Relaxed point defects in PCu3Se4 (Pmn21)

Each is one defect in a periodic cell, named by the atoms that it adds and removes. Nearby atoms may have rearranged, and its site needn't be the most stable one. Unless it was free, the lattice is the bulk crystal's, which may come from another functional.

One Se vacancy (Cu24P8Se31, charge -2), loosely relaxed in r2SCAN:
63
Lattice="7.6761 6.6671 -6.3768 7.6761 -6.6671 -6.3768 -7.6761 6.6671 -6.3768" pbc="T T T"
Se 7.678 5.409 -16.963
P 3.847 7.786 -15.896
Cu 5.8 4.453 -15.839
Cu 9.554 4.452 -15.835
Se 3.742 1.47 -13.623
Se 11.615 1.472 -13.629
Se 3.928 7.607 -13.634
Se 7.676 0.856 -13.493
Se 5.933 4.311 -13.464
Se 9.422 4.307 -13.459
Se 1.774 4.353 -13.45
Se 2.193 11.088 -13.487
Cu 3.868 5.343 -12.86
P 7.679 5.673 -12.783
P -0.001 5.566 -12.69
Cu 2.085 8.805 -12.708
Cu 1.607 1.995 -12.56
Cu 5.808 2.018 -12.639
Cu 9.551 2.007 -12.642
Cu 0.002 1.107 -10.58
Se 7.678 -1.181 -10.464
Se 7.675 5.346 -10.484
Se 3.904 5.779 -10.455
Se -0.002 5.436 -10.41
Se 3.788 -0.955 -10.304
Se 11.565 -0.953 -10.306
Se 5.682 2.203 -10.274
Se 9.67 2.199 -10.277
Se -1.993 8.873 -10.309
Se 1.991 8.875 -10.315
Se -2.016 2.317 -10.221
Se 2.019 2.318 -10.224
Cu 5.751 -2.143 -9.458
Cu 7.676 1.024 -9.466
P 3.831 1.12 -9.519
Cu 5.676 4.482 -9.477
Cu 9.667 4.473 -9.476
Cu -2.051 4.652 -9.507
Cu 2.045 4.653 -9.506
Cu 0.002 7.655 -9.513
P 3.865 7.834 -9.547
Cu 9.604 -2.136 -9.449
Se 3.738 0.937 -7.257
Se -2.195 4.649 -7.151
Se 5.904 -2.319 -7.081
Se 7.669 1.047 -7.074
Se 5.478 4.419 -7.113
Se 2.195 4.651 -7.15
Cu 3.812 -1.327 -6.482
P 7.676 5.155 -6.53
P 0.001 5.342 -6.424
Cu 5.575 2.138 -6.326
Cu -3.919 6.018 -6.276
Cu 3.918 6.022 -6.28
Cu 6.075 -4.668 -6.181
Cu -2.601 2.608 -6.174
Cu 2.619 2.618 -6.164
Se 3.762 -0.89 -4.076
Se -1.975 2.278 -3.963
Se 1.978 2.284 -3.958
Cu 0.004 0.939 -3.369
P 3.81 1.166 -3.165
Se 0 0.69 -0.932

One Cu vacancy (Cu23P8Se32, charge -1), relaxed in r2SCAN:
63
Lattice="7.6761 6.6671 -6.3768 7.6761 -6.6671 -6.3768 -7.6761 6.6671 -6.3768" pbc="T T T"
Se 7.679 5.657 -16.852
Cu 5.819 4.532 -15.898
Cu 9.541 4.532 -15.897
Se 3.832 1.179 -13.654
Se 11.525 1.18 -13.653
Se 3.843 7.866 -13.662
Se 7.676 0.937 -13.543
Se 1.85 4.426 -13.51
Se 5.833 4.428 -13.504
Se 9.525 4.43 -13.502
Se 1.852 11.102 -13.497
Cu 3.837 5.641 -12.762
Cu 1.911 2.174 -12.661
Cu 5.772 2.168 -12.695
Cu 9.582 2.166 -12.698
P 0.002 5.498 -12.729
P 7.679 5.55 -12.734
Cu 1.905 8.835 -12.7
P 0.002 12.186 -12.691
Se 7.679 -1.188 -10.474
Se 0.004 5.456 -10.454
Se 7.678 5.489 -10.457
Se 3.823 5.728 -10.353
Se 3.844 -0.936 -10.331
Se 11.513 -0.937 -10.331
Se -2.014 2.188 -10.286
Se 2.016 2.187 -10.289
Se 5.736 2.234 -10.306
Se 9.622 2.236 -10.31
Se -1.979 8.928 -10.315
Se 1.982 8.93 -10.317
P 3.851 1.187 -9.572
P 11.505 1.185 -9.572
Cu 0.003 7.693 -9.575
P -3.834 7.827 -9.553
P 3.836 7.827 -9.551
Cu 5.741 -2.169 -9.521
Cu 9.616 -2.169 -9.518
Cu 7.68 1.022 -9.543
Cu -1.949 4.447 -9.519
Cu 1.955 4.443 -9.516
Cu 5.732 4.511 -9.509
Cu 9.621 4.509 -9.506
Se 0.001 0.877 -7.271
Se 3.837 1.199 -7.285
Se 7.678 -5.714 -7.136
Se 5.83 -2.243 -7.136
Se 7.677 0.93 -7.141
Se -1.847 4.412 -7.128
Se 1.851 4.414 -7.126
Se 5.827 4.433 -7.123
Cu 3.847 -1.026 -6.383
P 0.002 5.504 -6.371
Cu -3.828 5.628 -6.355
Cu 3.834 5.629 -6.354
Cu 5.772 -4.492 -6.282
Cu -1.83 2.12 -6.344
Cu 1.833 2.121 -6.347
Cu 5.773 2.168 -6.321
Se 3.854 -0.939 -3.975
Se -1.981 2.226 -3.952
Se 1.983 2.229 -3.955
Cu 0.002 1.029 -3.152

One P vacancy (Cu24P7Se32, charge -5, atomic moments summing to 1.6 μB), relaxed in r2SCAN:
63
Lattice="7.6761 6.6671 -6.3768 7.6761 -6.6671 -6.3768 -7.6761 6.6671 -6.3768" pbc="T T T"
Se 7.68 5.539 -16.876
Cu 5.801 4.432 -15.918
Cu 9.555 4.428 -15.916
P 3.888 7.789 -15.919
Se 3.82 7.785 -13.652
Se 7.677 0.899 -13.55
Se 3.795 1.304 -13.603
Se 11.566 1.306 -13.606
Se 5.843 4.394 -13.509
Se 9.511 4.392 -13.506
Se 1.852 4.462 -13.502
Se 2.146 11.151 -13.537
Cu 3.826 5.503 -12.892
Cu 1.832 8.907 -12.812
Cu 5.803 2.088 -12.681
Cu 9.556 2.079 -12.685
Cu 1.817 2.278 -12.668
P 7.677 5.515 -12.733
Se 0.001 5.264 -10.676
Se 7.677 -1.14 -10.425
Se 7.678 5.412 -10.425
Se 3.792 5.741 -10.439
Se -1.96 8.838 -10.365
Se 1.961 8.837 -10.368
Se 3.841 -0.991 -10.301
Se 11.512 -0.991 -10.3
Se 5.665 2.196 -10.31
Se 9.688 2.195 -10.315
Se -1.977 2.362 -10.257
Se 1.979 2.364 -10.261
Cu 0.002 1.11 -9.61
Cu 0.002 7.334 -9.602
P 3.84 7.811 -9.567
P 3.789 1.122 -9.543
Cu 5.633 4.501 -9.533
Cu 9.724 4.498 -9.536
Cu 5.785 -2.232 -9.443
Cu 9.568 -2.231 -9.442
Cu 7.679 1.106 -9.414
Cu -1.831 4.691 -9.4
Cu 1.83 4.69 -9.398
Se 3.855 1.118 -7.275
Se -0.001 0.983 -7.176
Se 5.527 4.484 -7.159
Se 7.678 -5.728 -7.118
Se 5.825 -2.207 -7.126
Se 7.675 0.967 -7.095
Se -2.053 4.479 -7.059
Se 2.052 4.482 -7.056
Cu 3.85 -1.164 -6.516
P 7.677 5.384 -6.476
Cu -1.934 2.185 -6.377
Cu 1.933 2.184 -6.378
Cu 5.842 2.24 -6.433
P 0.002 5.418 -6.354
Cu 5.867 -4.389 -6.285
Cu -3.827 5.847 -6.271
Cu 3.825 5.852 -6.269
Se 3.885 -0.921 -4.063
Se -1.966 2.204 -3.982
Se 1.964 2.206 -3.983
P 3.836 1.148 -3.189
Cu 0 0.976 -3.139

One P vacancy (Cu24P7Se32, charge -4, atomic moments summing to 0.8 μB), loosely relaxed in r2SCAN:
63
Lattice="7.6761 6.6671 -6.3768 7.6761 -6.6671 -6.3768 -7.6761 6.6671 -6.3768" pbc="T T T"
Se 7.678 5.511 -16.844
Cu 5.777 4.43 -15.904
Cu 9.575 4.43 -15.897
P 3.89 7.802 -15.94
Se 3.816 7.83 -13.664
Se 7.67 0.927 -13.551
Se 3.825 1.217 -13.625
Se 11.526 1.223 -13.64
Se 5.795 4.421 -13.503
Se 9.55 4.423 -13.497
Se 1.827 4.469 -13.489
Se 1.997 11.151 -13.543
Cu 3.773 5.55 -12.85
Cu 1.794 8.904 -12.816
Cu 5.794 2.14 -12.704
Cu 9.548 2.134 -12.707
Cu 1.873 2.265 -12.707
P 7.672 5.497 -12.742
Se -0.014 5.319 -10.722
Se 7.677 -1.125 -10.38
Se 7.679 5.418 -10.447
Se 3.767 5.73 -10.398
Se -1.96 8.841 -10.356
Se 1.972 8.852 -10.376
Se 3.837 -0.983 -10.322
Se 11.512 -0.985 -10.334
Se 5.659 2.21 -10.325
Se 9.691 2.209 -10.329
Se -1.978 2.338 -10.288
Se 1.968 2.355 -10.284
Cu -0.005 1.088 -9.616
P 3.783 1.14 -9.558
Cu 0.018 7.366 -9.594
P -3.839 7.822 -9.561
P 3.831 7.815 -9.571
Cu 5.644 4.499 -9.55
Cu 9.71 4.497 -9.538
Cu 5.762 -2.217 -9.421
Cu 9.6 -2.218 -9.425
Cu 7.675 1.144 -9.384
Cu -1.8 4.634 -9.413
Cu 1.771 4.669 -9.403
Se 3.87 1.163 -7.287
Se 0.005 0.945 -7.182
Se 5.693 4.47 -7.175
Se 7.672 -5.677 -7.111
Se 5.84 -2.204 -7.108
Se 7.686 0.891 -7.074
Se -1.89 4.442 -7.058
Se 1.902 4.453 -7.06
Cu 3.893 -1.111 -6.464
Cu -1.907 2.161 -6.359
Cu 1.922 2.162 -6.36
Cu 5.905 2.239 -6.421
P 7.69 5.481 -6.415
Cu 5.792 -4.401 -6.34
P 0.007 5.501 -6.284
Cu -3.808 5.722 -6.318
Cu 3.845 5.731 -6.334
Se 3.9 -0.929 -4.012
Se -1.966 2.206 -3.963
Se 1.965 2.205 -3.97
Cu 0 0.964 -3.138

One P vacancy (Cu24P7Se32, charge -6, atomic moments summing to 0.8 μB), relaxed in r2SCAN:
63
Lattice="7.6761 6.6671 -6.3768 7.6761 -6.6671 -6.3768 -7.6761 6.6671 -6.3768" pbc="T T T"
Se 7.681 5.531 -16.904
Cu 5.804 4.422 -15.928
Cu 9.554 4.412 -15.931
P 3.881 7.783 -15.913
Se 7.677 0.878 -13.552
Se 3.79 1.38 -13.61
Se 11.573 1.383 -13.614
Se 3.817 7.759 -13.648
Se 5.874 4.382 -13.516
Se 9.478 4.377 -13.519
Se 1.819 4.467 -13.496
Se 2.212 11.161 -13.524
Cu 3.836 5.456 -12.909
Cu 1.839 8.914 -12.811
Cu 5.818 2.067 -12.667
Cu 9.544 2.056 -12.674
Cu 1.776 2.285 -12.664
P 7.679 5.559 -12.734
Se 0.002 5.228 -10.635
Se 3.789 5.712 -10.471
Se 7.676 -1.14 -10.415
Se 7.678 5.371 -10.371
Se -1.957 8.83 -10.372
Se 1.954 8.825 -10.381
Se 3.838 -0.994 -10.302
Se 11.514 -0.992 -10.301
Se 5.67 2.198 -10.3
Se 9.684 2.202 -10.307
Se -1.992 2.367 -10.263
Se 1.992 2.367 -10.263
Cu 0 1.126 -9.681
Cu 0.001 7.326 -9.609
P -3.834 7.788 -9.566
P 3.833 7.783 -9.567
P 3.796 1.115 -9.538
Cu 5.621 4.52 -9.514
Cu 9.737 4.523 -9.516
Cu 5.783 -2.238 -9.436
Cu 9.568 -2.237 -9.437
Cu 7.682 1.141 -9.39
Cu -1.849 4.693 -9.375
Cu 1.852 4.69 -9.374
Se -0.001 1.042 -7.253
Se 3.856 1.09 -7.271
Se 7.677 -5.765 -7.114
Se 5.862 -2.193 -7.119
Se 7.673 0.994 -7.077
Se 5.463 4.493 -7.146
Se -2.095 4.5 -7.037
Se 2.095 4.503 -7.035
Cu 3.837 -1.214 -6.537
P 7.677 5.334 -6.504
Cu -1.936 2.185 -6.38
Cu 1.934 2.185 -6.383
Cu 5.831 2.246 -6.428
P 0.002 5.392 -6.351
Cu 5.908 -4.374 -6.286
Cu -3.827 5.94 -6.262
Cu 3.827 5.944 -6.261
Se 3.891 -0.949 -4.096
Se -1.971 2.188 -3.982
Se 1.967 2.191 -3.983
Cu 0 0.949 -3.148

One interstitial Se atom (Cu24P8Se33, charge -2), relaxed in r2SCAN:
65
Lattice="7.6761 6.6671 -6.3768 7.6761 -6.6671 -6.3768 -7.6761 6.6671 -6.3768" pbc="T T T"
Se 7.656 5.342 -16.875
Cu 5.698 4.513 -15.885
Cu 9.683 4.608 -15.867
P 3.846 7.866 -15.889
Se 3.845 1.399 -13.736
Se 11.515 1.323 -13.577
Se 3.841 7.707 -13.577
Se 7.629 0.972 -13.538
Se 1.755 4.405 -13.503
Se 5.927 4.413 -13.526
Se 9.528 4.455 -13.491
Se 2.03 11.163 -13.534
Cu 9.509 2.163 -12.674
Cu 3.844 5.426 -12.692
P -0.017 5.558 -12.679
P 7.699 5.564 -12.688
Cu 2.035 8.952 -12.658
Cu 1.853 2.135 -12.413
Cu 5.858 2.151 -12.399
Se 3.888 3.155 -11.221
Se 7.666 -1.374 -10.509
Se 3.825 -0.845 -10.394
Se 0.038 5.503 -10.413
Se 7.64 5.508 -10.42
Se -2 8.921 -10.383
Se 11.511 -0.9 -10.345
Se -1.981 2.229 -10.292
Se 9.658 2.215 -10.284
Se 3.847 5.893 -10.274
Se 1.953 9.012 -10.273
Se 1.439 1.972 -10.057
Se 6.284 1.931 -10.044
Cu 5.68 4.237 -9.666
Cu 2.026 4.272 -9.655
P 3.838 1.303 -9.605
Cu -0.044 7.752 -9.56
Cu 5.625 -2.074 -9.49
Cu 9.639 -2.114 -9.482
Cu -1.955 4.537 -9.524
Cu 9.614 4.519 -9.519
P 3.823 7.975 -9.499
Cu 8.141 0.627 -9.381
Cu -0.417 0.704 -9.38
Se 3.835 1.202 -7.269
Se 7.725 -5.697 -7.164
Se -2.037 4.496 -7.163
Se 2.016 4.474 -7.205
Se 5.667 4.466 -7.215
Se 5.826 -2.209 -7.118
Se -0.098 1.001 -7.056
Se 7.773 0.992 -7.062
Cu 3.838 -1.034 -6.467
Cu 1.88 2.222 -6.406
Cu 5.793 2.22 -6.409
P 0.014 5.454 -6.44
P 7.661 5.46 -6.433
Cu 3.849 5.76 -6.357
Cu -3.845 5.915 -6.404
Cu 5.85 -4.5 -6.311
Cu -2.036 2.287 -6.279
Se 3.823 -0.965 -4.072
Se 1.986 2.275 -4.003
Se -1.977 2.329 -3.89
P 3.826 1.127 -3.266
Cu 0.037 1.084 -3.184

One interstitial Se atom (Cu24P8Se33, charge -3, atomic moments summing to 0.7 μB), relaxed in r2SCAN:
65
Lattice="7.6761 6.6671 -6.3768 7.6761 -6.6671 -6.3768 -7.6761 6.6671 -6.3768" pbc="T T T"
Se 7.66 5.311 -16.951
Cu 5.713 4.54 -15.879
Cu 9.668 4.628 -15.86
P 3.843 7.878 -15.891
Se 3.847 1.446 -13.754
Se 11.514 1.402 -13.562
Se 3.842 7.662 -13.577
Se 7.624 0.91 -13.536
Se 1.718 4.424 -13.5
Se 5.969 4.422 -13.523
Se 9.526 4.443 -13.485
Se 2.175 11.167 -13.523
Cu 9.458 2.146 -12.658
Cu 3.849 5.399 -12.689
P -0.037 5.578 -12.676
P 7.714 5.588 -12.689
Cu 2.066 8.944 -12.665
Cu 1.843 2.117 -12.428
Cu 5.857 2.126 -12.403
Se 3.879 3.193 -11.307
Se 7.677 -1.393 -10.587
Se 0.039 5.514 -10.402
Se 7.638 5.522 -10.414
Se -2.006 8.931 -10.386
Se 11.512 -0.89 -10.333
Se 3.833 -0.826 -10.347
Se -1.958 2.22 -10.281
Se 9.625 2.199 -10.27
Se 3.842 5.897 -10.273
Se 1.958 9.022 -10.272
Se 1.428 1.989 -10.074
Se 6.295 1.961 -10.053
Cu 5.668 4.263 -9.655
P 3.835 1.325 -9.571
Cu 2.024 4.286 -9.632
Cu -0.044 7.765 -9.553
Cu 5.666 -2.05 -9.486
Cu 9.625 -2.094 -9.478
Cu -1.948 4.535 -9.507
Cu 9.601 4.513 -9.504
P 3.824 7.986 -9.484
Cu 8.1 0.586 -9.379
Cu -0.392 0.658 -9.399
Se 3.836 1.116 -7.251
Se 7.727 -5.761 -7.162
Se -2.189 4.495 -7.151
Se 2.15 4.483 -7.19
Se 5.541 4.474 -7.204
Se 5.824 -2.22 -7.114
Se -0.085 1.038 -7.071
Se 7.769 1.024 -7.063
P 0.009 5.336 -6.54
P 7.664 5.341 -6.525
Cu 3.835 -1.095 -6.429
Cu 1.929 2.231 -6.406
Cu 5.755 2.221 -6.417
Cu 5.897 -4.512 -6.295
Cu -2.062 2.279 -6.285
Cu 3.853 5.874 -6.313
Cu -3.842 6.021 -6.329
Se 3.821 -0.99 -4.058
Se 1.994 2.283 -4.001
Se -1.981 2.343 -3.89
P 3.829 1.113 -3.277
Cu 0.036 1.102 -3.18

One interstitial Cu atom (Cu25P8Se32, charge +1), relaxed in r2SCAN:
65
Lattice="7.6761 6.6671 -6.3768 7.6761 -6.6671 -6.3768 -7.6761 6.6671 -6.3768" pbc="T T T"
Se 7.687 5.446 -16.855
Cu 5.727 4.488 -15.929
Cu 9.617 4.487 -15.863
P 3.839 7.81 -15.924
Se 3.842 1.156 -13.683
Se 11.515 1.201 -13.645
Se 3.842 7.819 -13.65
Se 7.685 0.925 -13.534
Se 1.832 4.398 -13.539
Se 5.852 4.408 -13.546
Se 9.536 4.425 -13.492
Se 1.859 11.093 -13.514
Cu 3.841 5.564 -12.788
P 0 12.159 -12.75
Cu 1.905 2.113 -12.691
Cu 5.772 2.137 -12.697
Cu 9.566 2.155 -12.695
P -0.009 5.507 -12.727
P 7.694 5.508 -12.725
Cu 1.92 8.835 -12.699
Cu 3.826 3.354 -11.52
Se 7.673 -1.22 -10.476
Se 0.026 5.467 -10.464
Se 7.659 5.466 -10.462
Se 11.516 -0.942 -10.373
Se 3.841 5.748 -10.363
Se 3.84 -0.995 -10.344
Se -2.005 2.243 -10.316
Se 1.964 2.155 -10.278
Se 5.713 2.157 -10.284
Se 9.682 2.242 -10.32
Se -1.979 8.886 -10.322
Se 1.988 8.908 -10.32
Cu 1.994 4.454 -9.557
Cu 5.689 4.454 -9.557
Cu 0.009 7.687 -9.555
Cu 5.741 -2.18 -9.493
Cu 9.632 -2.18 -9.547
Cu -0.189 0.917 -9.5
Cu 7.858 0.924 -9.506
P 3.841 1.062 -9.497
Cu -1.923 4.509 -9.514
Cu 9.606 4.504 -9.51
P 3.84 7.874 -9.528
Se 7.664 -5.742 -7.158
Se 3.841 1.157 -7.244
Se 5.824 4.417 -7.15
Se 5.824 -2.244 -7.121
Se -0.005 0.941 -7.135
Se 7.686 0.939 -7.138
Se -1.853 4.425 -7.141
Se 1.859 4.423 -7.149
P 0.005 5.492 -6.372
Cu -3.834 5.628 -6.369
Cu 3.843 5.633 -6.401
Cu 5.785 -4.508 -6.314
Cu 3.843 -1.047 -6.344
Cu -1.914 2.172 -6.32
Cu 1.903 2.167 -6.325
Cu 5.778 2.163 -6.321
Se 3.84 -0.959 -3.958
Se -1.982 2.237 -3.94
Se 1.985 2.222 -3.949
Cu 0.004 1.02 -3.181
P 3.841 1.143 -3.206

One interstitial P atom (Cu24P9Se32, charge +1), relaxed in r2SCAN:
65
Lattice="7.6761 6.6671 -6.3768 7.6761 -6.6671 -6.3768 -7.6761 6.6671 -6.3768" pbc="T T T"
Se 7.651 5.383 -16.872
Cu 5.684 4.52 -15.878
Cu 9.642 4.552 -15.861
P 3.9 7.849 -15.906
Se 3.803 1.213 -13.662
Se 7.696 0.935 -13.563
Se 11.508 1.197 -13.63
Se 3.848 7.866 -13.628
Se 1.835 4.442 -13.46
Se 5.817 4.432 -13.511
Se 9.495 4.445 -13.479
Se 1.828 11.099 -13.516
Cu 1.821 2.18 -12.651
Cu 9.583 2.181 -12.692
P -0.016 5.515 -12.689
P 7.644 5.535 -12.718
Cu 3.85 5.638 -12.741
Cu 1.914 8.855 -12.659
Cu 5.797 2.022 -12.594
P 4.538 2.738 -10.761
Se 7.588 -1.392 -10.479
Se 11.516 -0.903 -10.363
Se 3.797 -0.844 -10.382
Se 6.704 2.317 -10.388
Se -0.033 5.518 -10.431
Se 7.668 5.633 -10.447
Se -1.973 2.247 -10.303
Se 1.574 2.217 -10.272
Se 9.75 2.239 -10.305
Se 3.809 5.774 -10.33
Se -2.016 8.925 -10.346
Se 1.966 8.937 -10.288
P 3.489 1.232 -9.567
Cu 5.721 4.43 -9.621
Cu -0.046 7.753 -9.586
Cu -0.215 0.854 -9.491
Cu -1.98 4.531 -9.513
Cu 1.904 4.492 -9.498
Cu 9.564 4.527 -9.508
P 3.818 7.878 -9.514
Cu 5.562 -2.109 -9.402
Cu 9.619 -2.005 -9.449
Cu 8.143 0.612 -9.43
Se 3.815 1.245 -7.311
Se 7.644 -5.723 -7.19
Se 5.795 4.432 -7.174
Se 5.783 -2.206 -7.058
Se 7.708 0.927 -7.12
Se -0.014 0.956 -7.127
Se -1.902 4.442 -7.136
Se 1.828 4.436 -7.126
Cu 3.774 -0.958 -6.378
Cu 5.799 2.17 -6.368
P -0.037 5.49 -6.374
P 7.647 5.515 -6.394
Cu 3.828 5.634 -6.392
Cu -3.883 5.671 -6.397
Cu 5.776 -4.494 -6.316
Cu -1.904 2.193 -6.295
Cu 1.901 2.184 -6.28
Se 3.794 -0.926 -3.978
Se -2.042 2.31 -3.919
Se 1.997 2.338 -3.908
Cu -0.015 1.171 -3.223
P 3.819 1.174 -3.201

Se in place of one Cu atom (Cu23P8Se33, charge +1), loosely relaxed in r2SCAN:
64
Lattice="7.6761 6.6671 -6.3768 7.6761 -6.6671 -6.3768 -7.6761 6.6671 -6.3768" pbc="T T T"
Se 7.671 5.647 -16.926
Cu 5.864 4.485 -15.926
Cu 9.496 4.502 -15.922
Se 11.514 1.185 -13.705
Se 3.826 7.836 -13.7
Se 7.677 0.936 -13.594
Se 3.856 1.214 -13.636
Se 1.842 4.401 -13.493
Se 5.822 4.442 -13.533
Se 9.523 4.387 -13.527
Se 1.88 11.075 -13.503
Cu 3.822 5.636 -12.768
Cu 1.859 2.095 -12.699
Cu 9.553 2.124 -12.734
Cu 5.83 2.155 -12.727
Cu 1.901 8.813 -12.708
P 7.687 5.35 -12.62
Se 7.678 -1.246 -10.494
Se 0.003 5.42 -10.498
Se 11.562 -0.941 -10.358
Se 5.732 2.211 -10.351
Se -2.277 2.408 -10.447
Se 7.677 5.354 -10.367
Se 3.852 5.713 -10.38
Se 3.807 -0.963 -10.329
Se 2.078 2.21 -10.345
Se 9.541 2.205 -10.349
Se -1.96 8.905 -10.339
Se 1.947 8.9 -10.334
Cu 5.716 -2.205 -9.562
Cu 7.633 0.952 -9.579
P 3.882 1.148 -9.597
P 11.409 1.156 -9.612
Cu 1.992 4.449 -9.598
Cu -0.02 7.642 -9.617
P 3.814 7.826 -9.605
Cu 9.66 -2.092 -9.477
Cu 5.696 4.436 -9.486
Cu 9.659 4.435 -9.486
Cu -2.009 4.635 -9.531
P -3.819 7.855 -9.536
Se -0.419 1.485 -8.647
Se 3.876 1.124 -7.314
Se 5.834 -2.277 -7.179
Se 7.697 0.914 -7.184
Se -1.9 4.506 -7.156
Se 1.866 4.521 -7.211
Se 5.804 4.386 -7.126
Cu -1.79 2.141 -6.613
Se 0.295 0.96 -6.491
Cu 5.811 -4.567 -6.38
P 7.671 -1.18 -6.389
Cu 3.852 -1.093 -6.412
P -0.011 5.52 -6.387
P 7.679 5.453 -6.386
Cu 3.871 5.651 -6.374
Cu 5.792 2.121 -6.342
Cu -3.875 5.68 -6.34
Cu 2.302 2.468 -6.203
Se -2.025 2.223 -4.07
Se 3.777 -0.885 -4.015
Se 2.015 2.294 -3.858
Cu -0.065 0.987 -3.272
Se 0.001 0.899 -0.864

Cu in place of one Se atom (Cu25P8Se31, charge +1), relaxed in r2SCAN:
64
Lattice="7.6761 6.6671 -6.3768 7.6761 -6.6671 -6.3768 -7.6761 6.6671 -6.3768" pbc="T T T"
Se 7.675 5.429 -16.818
Cu 5.721 4.481 -15.858
Cu 9.63 4.482 -15.856
P 3.834 7.798 -15.93
Se 3.834 1.193 -13.639
Se 11.516 1.192 -13.642
Se 3.901 7.811 -13.635
Se 7.673 0.988 -13.527
Se 1.854 4.41 -13.497
Se 5.86 4.439 -13.497
Se 9.49 4.436 -13.495
Se 1.863 11.07 -13.494
Cu 3.856 5.592 -12.769
P 7.677 5.635 -12.78
Cu 1.86 2.135 -12.68
Cu 5.766 2.181 -12.689
Cu 9.581 2.178 -12.69
Cu 1.942 8.793 -12.7
P -0.003 12.143 -12.729
Se 7.679 -1.181 -10.464
Se 7.677 5.424 -10.511
Se -0.001 5.485 -10.487
Se 3.835 -0.956 -10.359
Se 11.515 -0.956 -10.359
Se 3.87 5.729 -10.361
Se 5.676 2.231 -10.307
Se 9.671 2.227 -10.308
Se -1.993 2.261 -10.287
Se 1.988 2.26 -10.285
Se -2 8.894 -10.314
Se 1.997 8.897 -10.317
Cu -0.002 1.073 -9.812
P 3.84 1.131 -9.551
Cu -1.97 4.549 -9.559
Cu 1.969 4.549 -9.563
Cu 0 7.698 -9.556
Cu 5.743 -2.165 -9.508
Cu 9.612 -2.166 -9.5
Cu 7.671 1.029 -9.547
Cu 5.737 4.49 -9.497
Cu 9.612 4.485 -9.493
P -3.841 7.815 -9.547
P 3.838 7.814 -9.549
Se 3.775 1.128 -7.255
Se 7.672 -5.768 -7.171
Cu 0.03 1.051 -7.172
Se -1.819 4.46 -7.187
Se 1.815 4.469 -7.189
Se 5.821 -2.26 -7.127
Se 7.671 0.95 -7.149
Se 5.808 4.402 -7.121
P 7.675 -1.16 -6.375
Cu 3.821 -1.093 -6.382
Cu -3.823 5.632 -6.399
Cu 3.821 5.632 -6.398
Cu 5.81 -4.529 -6.305
Cu 5.725 2.127 -6.319
Cu -2 2.314 -6.279
Cu 2.033 2.335 -6.269
P -0.002 5.56 -6.349
Se 3.802 -0.939 -3.977
Se -1.956 2.221 -3.928
Se 1.954 2.222 -3.924
Cu -0.003 0.942 -3.208

Cu in place of one Se atom (Cu25P8Se31, charge -1), relaxed in r2SCAN:
64
Lattice="7.6761 6.6671 -6.3768 7.6761 -6.6671 -6.3768 -7.6761 6.6671 -6.3768" pbc="T T T"
Se 7.681 5.398 -16.867
Cu 5.721 4.5 -15.868
Cu 9.636 4.491 -15.863
Se 3.81 7.84 -13.681
Se 3.786 1.218 -13.606
Se 11.569 1.217 -13.609
Se 1.848 4.492 -13.63
Se 7.674 0.962 -13.482
Se 5.815 4.417 -13.488
Se 9.538 4.415 -13.483
Se 1.861 11.103 -13.529
Cu 3.815 5.631 -12.768
Cu 1.791 2.293 -12.71
P 0 5.486 -12.678
P 7.676 5.479 -12.727
Cu 1.897 8.85 -12.728
Cu 9.61 2.149 -12.647
Cu 5.742 2.155 -12.644
Cu -0.003 4.07 -10.974
Se 7.677 -1.23 -10.461
Se 7.678 5.407 -10.453
Se 3.731 5.695 -10.363
Se 3.842 -0.965 -10.335
Se 11.51 -0.961 -10.335
Se 5.794 2.191 -10.268
Se 9.56 2.193 -10.272
Se -1.686 2.375 -10.343
Se 1.673 2.383 -10.348
Se -1.996 8.894 -10.33
Se 1.997 8.891 -10.336
Cu 5.725 -2.224 -9.609
Cu 9.629 -2.226 -9.609
P 3.872 1.184 -9.593
P 11.48 1.184 -9.592
Cu 5.654 4.492 -9.552
Cu 0 0.859 -9.523
Cu 7.678 0.948 -9.499
Cu 9.701 4.492 -9.549
P -3.842 7.807 -9.509
P 3.843 7.805 -9.511
Cu -2.002 4.482 -9.378
Cu 1.997 4.484 -9.377
Cu 0.002 8.053 -9.413
Se 5.829 -2.178 -7.253
Se 3.869 1.172 -7.304
Se 7.675 -5.737 -7.219
Se 0 0.9 -7.159
Se 5.813 4.434 -7.155
Se 7.674 0.948 -7.105
Se -1.874 4.417 -7.05
Se 1.873 4.419 -7.048
Cu 3.862 -1.037 -6.391
Cu -1.912 2.096 -6.355
Cu 1.913 2.096 -6.358
P 7.676 5.517 -6.4
Cu 5.884 -4.375 -6.33
Cu 5.778 2.186 -6.345
P -0.001 5.51 -6.346
Cu -3.866 5.676 -6.338
Cu 3.866 5.675 -6.339
Se 3.945 -0.969 -3.986
Se -1.987 2.163 -3.969
Se 1.987 2.163 -3.971
Cu -0.001 0.957 -3.231
